Relaxed surfaces of InGaHg2Al2S8 (P-4)

Miller indices refer to the conventional cell with roughly a = 5.5 Å, c = 10.5 Å. A slab's termination, or an adsorbate's site, needn't be the most stable one. Unless it was free, the lattice is the bulk crystal's, which may come from another functional.

A (100) slab (8 Al, 4 Ga, 8 Hg, 4 In and 32 S atoms), relaxed in r2SCAN+rVV10 with the first 22 atoms held:
56
Lattice="5.4528 0 0 0 20.9836 0 0 0 25.2456" pbc="T T F"
S 3.996 4.107 11.111
S 3.996 14.598 11.111
S 1.586 1.307 11.233
S 1.586 11.798 11.233
S 1.215 6.385 11.354
S 1.215 16.877 11.354
S 4.116 9.185 11.482
S 4.116 19.677 11.482
Hg 0 2.71 12.623
Ga 2.726 5.246 12.623
Al 0 7.789 12.623
Hg 0 13.202 12.623
Ga 2.726 15.738 12.623
Al 0 18.28 12.623
S 1.337 9.185 13.764
S 1.337 19.677 13.764
S 4.238 6.385 13.892
S 4.238 16.877 13.892
S 3.867 1.307 14.013
S 3.867 11.798 14.013
S 1.457 4.107 14.134
S 1.457 14.598 14.134
S 1.309 9.418 8.102
S 4.355 16.576 8.06
Hg 5.297 13.65 8.228
S 4.454 6.798 8.302
S 1.65 3.753 8.406
S 1.843 14.872 8.412
S 4.14 1.263 8.501
S 3.731 11.908 8.468
S 1.359 19.062 8.453
Ga 3.219 5.159 8.583
Al 0.81 16.922 9.045
Hg 2.596 8.021 9.632
Hg 3.534 18.303 9.561
Al 2.851 2.479 9.825
In 0 10.392 9.81
In 0.178 20.869 9.807
Al 2.634 13.265 9.927
Al 2.819 2.773 15.319
In 5.275 10.377 15.439
Al 2.602 12.971 15.42
In 0 20.884 15.436
Hg 2.857 18.513 15.614
Hg 1.919 7.811 15.684
Al 4.643 6.43 16.2
S 1.313 11.754 16.744
Ga 2.234 15.651 16.663
S 1.722 1.417 16.777
S 3.61 4.381 16.833
S 4.094 8.57 16.792
S 3.803 14.245 16.839
S 0.999 17.29 16.943
Hg 0.155 3.158 17.018
S 4.144 19.91 17.144
S 1.098 6.084 17.186

A (102) slab (6 Al, 3 Ga, 6 Hg, 3 In and 24 S atoms), relaxed in r2SCAN+rVV10 with the first 14 atoms held:
42
Lattice="5.4528 0 0 0 15.1331 0 0 0 24.2072" pbc="T T F"
S 4.238 12.751 10.95
In 0 3.344 11.14
Al 0 14.639 11.082
S 3.867 5.214 11.155
Hg 0 7.188 11.203
S 3.996 9.245 11.161
S 4.116 1.296 11.297
S 1.337 14.785 12.879
S 1.586 3.287 13.008
Ga 2.726 8.946 13.03
S 1.215 10.651 12.971
Hg 2.726 12.669 12.967
Al 2.726 5.218 13.088
S 1.457 7.067 13.257
S 4.593 5.257 6.361
S 4.125 1.716 6.814
S 3.613 13.002 7.122
S 3.979 9.134 7.365
Al 5.162 3.463 7.491
In 5.271 7.12 7.628
Hg 5.341 11.632 7.902
Hg 3.038 1.309 8.922
S 1.265 3.609 9.057
S 1.657 7.137 9.222
Al 2.772 9.116 9.248
Ga 2.764 12.933 9.179
S 1.234 14.635 9.191
S 1.522 10.968 9.51
S 3.98 1.211 14.821
S 4.098 8.809 14.81
S 4.077 5.375 14.938
Al 5.429 10.615 14.919
Hg 5.42 3.228 14.951
In 0.104 14.321 14.984
S 4.055 12.442 15.115
Al 2.44 1.261 16.353
Ga 2.631 5.133 16.607
S 1.159 10.863 16.754
Hg 1.992 8.694 16.927
S 1.413 14.651 17.02
S 1.587 3.183 17.083
S 2.053 6.588 18.038

A (102) slab (10 Al, 5 Ga, 10 Hg, 5 In and 40 S atoms), relaxed in r2SCAN+rVV10 with the first 28 atoms held:
70
Lattice="5.4528 0 0 0 15.1331 0 0 0 31.7681" pbc="T T F"
S 1.337 14.785 12.879
S 1.586 3.287 13.008
Ga 2.726 8.946 13.03
S 1.215 10.651 12.971
Hg 2.726 12.669 12.967
Al 2.726 5.218 13.088
S 1.457 7.067 13.257
S 4.238 8.821 14.731
S 3.867 1.284 14.935
S 3.996 5.316 14.941
Al 0 10.709 14.862
In 0 14.548 14.92
Hg 0 3.259 14.983
S 4.116 12.499 15.078
Hg 2.726 8.739 16.748
S 1.337 10.855 16.66
Ga 2.726 5.017 16.81
S 1.215 6.721 16.752
S 1.586 14.491 16.789
Al 2.726 1.289 16.868
S 1.457 3.137 17.037
S 4.238 4.892 18.511
Al 0 6.779 18.643
S 3.996 1.386 18.722
In 0 10.618 18.701
S 3.867 12.488 18.715
Hg 0 14.462 18.763
S 4.116 8.57 18.858
S 4.448 5.214 6.412
S 4.231 1.619 6.744
S 3.572 12.966 7.083
S 3.938 9.122 7.346
Al 5.159 3.415 7.447
In 5.176 7.078 7.653
Hg 5.3 11.612 7.894
Hg 2.978 1.302 8.779
S 1.295 3.594 8.977
Ga 2.73 12.938 9.142
S 1.203 14.633 9.146
S 1.605 7.12 9.193
Al 2.703 9.1 9.205
S 1.488 10.969 9.505
S 4.212 12.798 10.906
In 0.051 3.294 11.077
S 3.877 5.183 11.134
S 3.949 9.217 11.109
Al 5.449 14.687 11.055
S 4.06 1.312 11.188
Hg 5.445 7.18 11.229
S 1.132 2.747 20.548
Hg 2.712 4.703 20.545
S 1.335 6.901 20.463
S 1.632 10.58 20.59
Al 2.741 12.55 20.641
Ga 2.749 1.136 20.677
S 1.443 14.341 20.875
S 3.984 8.502 22.389
S 4.085 0.969 22.457
Al 5.411 2.774 22.538
Hg 5.417 10.534 22.478
S 4.075 12.672 22.525
In 0.085 6.476 22.556
S 4.037 4.596 22.7
Al 2.436 8.536 23.914
Ga 2.59 12.403 24.152
S 1.189 3.03 24.341
Hg 1.874 0.821 24.567
S 1.422 6.781 24.577
S 1.573 10.447 24.646
S 1.905 13.819 25.585
